Relaxed crystal structures

Li3O2 (P63/mmc), relaxed in r2SCAN:
{"group": "P6_3/mmc", "cell": {"a": 3.223, "c": 10.319}, "sites": [["Li", "2b", 0, 1, 0.25], ["Li", "4f", "1/3", "2/3", 0.5706], ["O", "2a", 0, 0, 0], ["O", "2d", "1/3", "2/3", 0.75]]}

Li3O2 (P-3m1), relaxed in r2SCAN:
{"group": "P-3m1", "cell": {"a": 3.259, "c": 9.116}, "sites": [["O", "2c", 0, 0, 0.0814], ["O", "2d", "1/3", "2/3", 0.3554], ["Li", "2d", "1/3", "2/3", 0.1192], ["Li", "2c", 0, 0, 0.2888], ["Li", "2d", "1/3", "2/3", 0.5722]]}

Li3O2 (P2/m), relaxed in r2SCAN:
{"group": "P2/m", "cell": {"a": 5.579, "b": 3.179, "c": 18.723, "beta": 90.14}, "sites": [["Li", "1a", 0, 0, 0], ["Li", "1e", 0.5, 0.5, 0], ["O", "2m", 0.3333, 0, 0.0571], ["O", "2n", 0.8363, 0.5, 0.0628], ["Li", "2m", 0.653, 0, 0.1068], ["Li", "2n", 0.1849, 0.5, 0.0992], ["O", "2m", 0.3235, 0, 0.1382], ["O", "2n", 0.857, 0.5, 0.1437], ["Li", "2m", 0.0117, 0, 0.1818], ["Li", "2m", 0.3802, 0, 0.245], ["Li", "2n", 0.8059, 0.5, 0.252], ["O", "2m", -0.0048, 0, 0.2812], ["O", "2n", 0.5026, 0.5, 0.2914], ["Li", "2m", 0.6662, 0, 0.3272], ["Li", "2n", 0.1699, 0.5, 0.3167], ["Li", "2m", 0.0053, 0, 0.3922], ["Li", "2n", 0.495, 0.5, 0.3948], ["O", "2m", 0.6684, 0, 0.4302], ["O", "2n", 0.1649, 0.5, 0.4279], ["Li", "2m", 0.3319, 0, 0.4649], ["Li", "2n", 0.8352, 0.5, 0.4642]]}

Li3O2 (C2/m), relaxed in r2SCAN:
{"group": "I2/m", "cell": {"a": 12.121, "b": 3.136, "c": 4.762, "beta": 76.65}, "sites": [["O", "4i", 0.0442, 0, 0.0895], ["O", "4i", 0.3124, 0, -0.035], ["Li", "4i", 0.1779, 0, 0.2981], ["Li", "4i", 0.1845, 0, 0.7807], ["Li", "4i", 0.4615, 0, 0.7476]]}

Li3O2 (P2/m), relaxed in r2SCAN:
{"group": "P2/m", "cell": {"a": 5.633, "b": 3.193, "c": 18.48, "beta": 88.95}, "sites": [["Li", "1a", 0, 0, 0], ["Li", "1e", 0.5, 0.5, 0], ["O", "2m", 0.3435, 0, 0.065], ["O", "2n", 0.8287, 0.5, 0.0575], ["Li", "2m", 0.6713, 0, 0.0905], ["O", "2m", 0.3911, 0, 0.1456], ["O", "2n", 0.8565, 0.5, 0.1391], ["Li", "2m", 0.0697, 0, 0.1343], ["Li", "2n", 0.5239, 0.5, 0.1777], ["Li", "2m", 0.3327, 0, 0.2514], ["Li", "2n", 0.8758, 0.5, 0.2466], ["O", "2m", 0.0166, 0, 0.2876], ["O", "2n", 0.5137, 0.5, 0.2822], ["Li", "2m", 0.6818, 0, 0.3176], ["Li", "2n", 0.1783, 0.5, 0.3239], ["Li", "2m", 0.0044, 0, 0.3935], ["Li", "2n", 0.5111, 0.5, 0.3916], ["O", "2m", 0.6709, 0, 0.4278], ["O", "2n", 0.1727, 0.5, 0.4291], ["Li", "2m", 0.3373, 0, 0.464], ["Li", "2n", 0.8348, 0.5, 0.4645]]}

Li3O2 (P3m1), relaxed in r2SCAN:
{"group": "P3m1", "cell": {"a": 3.25, "c": 18.248}, "sites": [["Li", "1a", 0, 0, 0], ["O", "1b", "1/3", "2/3", 0.02], ["O", "1b", "1/3", "2/3", 0.1021], ["Li", "1a", 0, 0, 0.1265], ["Li", "1b", "1/3", "2/3", 0.2055], ["O", "1a", 0, 0, 0.2404], ["Li", "1c", "2/3", "1/3", 0.276], ["Li", "1a", 0, 0, 0.3483], ["O", "1c", "2/3", "1/3", 0.3848], ["Li", "1b", "1/3", "2/3", 0.4204], ["Li", "1c", "2/3", "1/3", 0.4926], ["O", "1b", "1/3", "2/3", 0.5291], ["Li", "1a", 0, 0, 0.5647], ["Li", "1b", "1/3", "2/3", 0.6369], ["O", "1a", 0, 0, 0.6736], ["Li", "1c", "2/3", "1/3", 0.7066], ["Li", "1a", 0, 0, 0.7893], ["O", "1c", "2/3", "1/3", 0.8109], ["Li", "1b", "1/3", "2/3", 0.9014], ["O", "1c", "2/3", "1/3", 0.8936]]}

Li3O2 (P2/m), relaxed in r2SCAN:
{"group": "P2/m", "cell": {"a": 5.542, "b": 3.18, "c": 37.008, "beta": 92.98}, "sites": [["Li", "1a", 0, 0, 0], ["Li", "1e", 0.5, 0.5, 0], ["O", "2m", 0.6766, 0, 0.0309], ["O", "2n", 0.176, 0.5, 0.0302], ["Li", "2m", 0.3494, 0, 0.0513], ["Li", "2n", 0.8516, 0.5, 0.0511], ["O", "2m", 0.6906, 0, 0.0722], ["O", "2n", 0.1905, 0.5, 0.0716], ["Li", "2m", 0.032, 0, 0.1029], ["Li", "2n", 0.5383, 0.5, 0.1021], ["O", "2m", 0.3773, 0, 0.1317], ["O", "2n", 0.8812, 0.5, 0.134], ["Li", "2m", 0.7036, 0, 0.1567], ["Li", "2n", 0.2368, 0.5, 0.1527], ["O", "2m", 0.3804, 0, 0.1728], ["O", "2n", 0.9123, 0.5, 0.1749], ["Li", "2m", 0.0746, 0, 0.1944], ["Li", "2m", 0.4519, 0, 0.2268], ["Li", "2n", 0.8805, 0.5, 0.2301], ["O", "2m", 0.0755, 0, 0.2449], ["O", "2n", 0.584, 0.5, 0.2503], ["Li", "2m", 0.7541, 0, 0.2683], ["Li", "2n", 0.2552, 0.5, 0.263], ["Li", "2m", 0.1043, 0, 0.3016], ["Li", "2n", 0.5947, 0.5, 0.3026], ["O", "2m", 0.7737, 0, 0.3205], ["O", "2n", 0.2703, 0.5, 0.3197], ["Li", "2m", 0.4447, 0, 0.3383], ["Li", "2n", 0.9454, 0.5, 0.338], ["Li", "2m", 0.7915, 0, 0.3741], ["Li", "2n", 0.2893, 0.5, 0.3741], ["O", "2m", 0.4629, 0, 0.392], ["O", "2n", 0.9636, 0.5, 0.3922], ["Li", "2m", 0.1362, 0, 0.4102], ["Li", "2n", 0.6362, 0.5, 0.41], ["Li", "2m", 0.4816, 0, 0.446], ["Li", "2n", 0.9815, 0.5, 0.446], ["O", "2m", 0.1545, 0, 0.4641], ["O", "2n", 0.6543, 0.5, 0.464], ["Li", "2m", 0.8273, 0, 0.482], ["Li", "2n", 0.3274, 0.5, 0.482]]}

Li3O2 (P3112), relaxed in r2SCAN:
{"group": "P3_112", "cell": {"a": 5.469, "c": 10.457}, "sites": [["O", "3a", 0.8894, 0.1106, "1/3"], ["O", "3a", 0.554, 0.446, "1/3"], ["O", "6c", 0.1868, 0.7507, 0.4025], ["Li", "6c", 0.2285, 0.8101, 0.5838], ["Li", "6c", 0.853, 0.078, 0.5889], ["Li", "6c", 0.5472, 0.4414, 0.6136]]}

Li3O2 (P21/c), relaxed in r2SCAN:
{"group": "P2_1/a", "cell": {"a": 5.744, "b": 3.226, "c": 8.939, "beta": 88.14}, "sites": [["O", "4e", 0.0439, 0.0815, 0.0719], ["O", "4e", 0.3396, -0.0098, 0.3525], ["Li", "4e", 0.3576, -0.0659, 0.1061], ["Li", "4e", 0.0081, 0.0144, 0.2853], ["Li", "4e", 0.3301, 0.0019, 0.5735]]}

Li3O2 (C2/m), relaxed in r2SCAN:
{"group": "C2/m", "cell": {"a": 5.643, "b": 3.312, "c": 71.088, "beta": 92.75}, "sites": [["O", "4i", 0.2027, 0, 0.0162], ["O", "4i", 0.0903, 0, 0.0349], ["O", "4i", 0.4957, 0, 0.0673], ["O", "4i", 0.3833, 0, 0.0861], ["O", "4i", 0.7887, 0, 0.1184], ["O", "4i", 0.6764, 0, 0.1372], ["O", "4i", 0.0828, 0, 0.1695], ["O", "4i", 0.9691, 0, 0.1881], ["O", "4i", 0.3443, 0, 0.2233], ["O", "4i", 0.6987, 0, 0.2602], ["O", "4i", 0.0528, 0, 0.2971], ["O", "4i", 0.4068, 0, 0.334], ["O", "4i", 0.7609, 0, 0.3709], ["O", "4i", 0.1149, 0, 0.4078], ["O", "4i", 0.4689, 0, 0.4447], ["O", "4i", 0.823, 0, 0.4816], ["Li", "4i", 0.8614, 0, 0.0127], ["Li", "4i", 0.4317, 0, 0.0384], ["Li", "4i", 0.1544, 0, 0.0638], ["Li", "4i", 0.7247, 0, 0.0895], ["Li", "4i", 0.4474, 0, 0.115], ["Li", "4i", 0.0176, 0, 0.1407], ["Li", "4i", 0.7409, 0, 0.1661], ["Li", "4i", 0.3132, 0, 0.1927], ["Li", "4i", 0.0093, 0, 0.2149], ["Li", "4i", 0.6833, 0, 0.2326], ["Li", "4i", 0.3602, 0, 0.251], ["Li", "4i", 0.0372, 0, 0.2695], ["Li", "4i", 0.7143, 0, 0.2879], ["Li", "4i", 0.3912, 0, 0.3063], ["Li", "4i", 0.0684, 0, 0.3248], ["Li", "4i", 0.7453, 0, 0.3432], ["Li", "4i", 0.4224, 0, 0.3617], ["Li", "4i", 0.0993, 0, 0.3801], ["Li", "4i", 0.7764, 0, 0.3986], ["Li", "4i", 0.4534, 0, 0.417], ["Li", "4i", 0.1305, 0, 0.4355], ["Li", "4i", 0.8074, 0, 0.4539], ["Li", "4i", 0.4845, 0, 0.4723], ["Li", "4i", 0.1614, 0, 0.4908]]}

Li3O2 (C2), relaxed in r2SCAN:
{"group": "C2", "cell": {"a": 5.706, "b": 3.268, "c": 17.827, "beta": 88.57}, "sites": [["O", "4c", 0.1471, -0.041, 0.0649], ["O", "4c", 0.2045, 0.1421, 0.139], ["O", "4c", 0.5162, 0.1134, 0.2792], ["O", "4c", -0.1614, 0.1127, 0.4265], ["Li", "4c", -0.1827, -0.0316, 0.0511], ["Li", "4c", 0.5324, 0.134, 0.1574], ["Li", "4c", 0.1837, 0.1089, 0.2457], ["Li", "4c", -0.1534, 0.1124, 0.3161], ["Li", "4c", 0.508, 0.1128, 0.3898], ["Li", "4c", 0.1694, 0.1127, 0.4632]]}

Li3O2 (C2/m), relaxed in r2SCAN:
{"group": "C2/m", "cell": {"a": 4.719, "b": 4.848, "c": 7.441, "beta": 102.52}, "sites": [["O", "4i", 0.1332, 0, 0.0744], ["O", "4i", 0.6982, 0, 0.3438], ["Li", "8j", 0.4054, 0.2607, 0.1873], ["Li", "4h", 0, 0.2514, 0.5]]}

Li3O2 (C2/m), relaxed in r2SCAN:
{"group": "C2/m", "cell": {"a": 5.643, "b": 3.31, "c": 35.58, "beta": 92.79}, "sites": [["Li", "4i", 0.0157, 0, 0.0553], ["Li", "4i", 0.0474, 0, 0.1659], ["Li", "4i", 0.0682, 0, 0.4233], ["Li", "4i", 0.0758, 0, 0.2749], ["Li", "4i", 0.2279, 0, 0.6808], ["Li", "4i", 0.2755, 0, 0.7973], ["Li", "4i", 0.307, 0, 0.9078], ["Li", "4i", 0.3386, 0, 0.0185], ["Li", "4i", 0.3446, 0, 0.3723], ["Li", "4i", 0.3615, 0, 0.5254], ["Li", "4i", 0.3701, 0, 0.129], ["Li", "4i", 0.4016, 0, 0.2396], ["O", "4i", 0.0027, 0, 0.3656], ["O", "4i", 0.0316, 0, 0.1106], ["O", "4i", 0.1162, 0, 0.3284], ["O", "4i", 0.2593, 0, 0.7419], ["O", "4i", 0.2972, 0, 0.4677], ["O", "4i", 0.3228, 0, 0.9631], ["O", "4i", 0.3859, 0, 0.1843], ["O", "4i", 0.4093, 0, 0.4302]]}
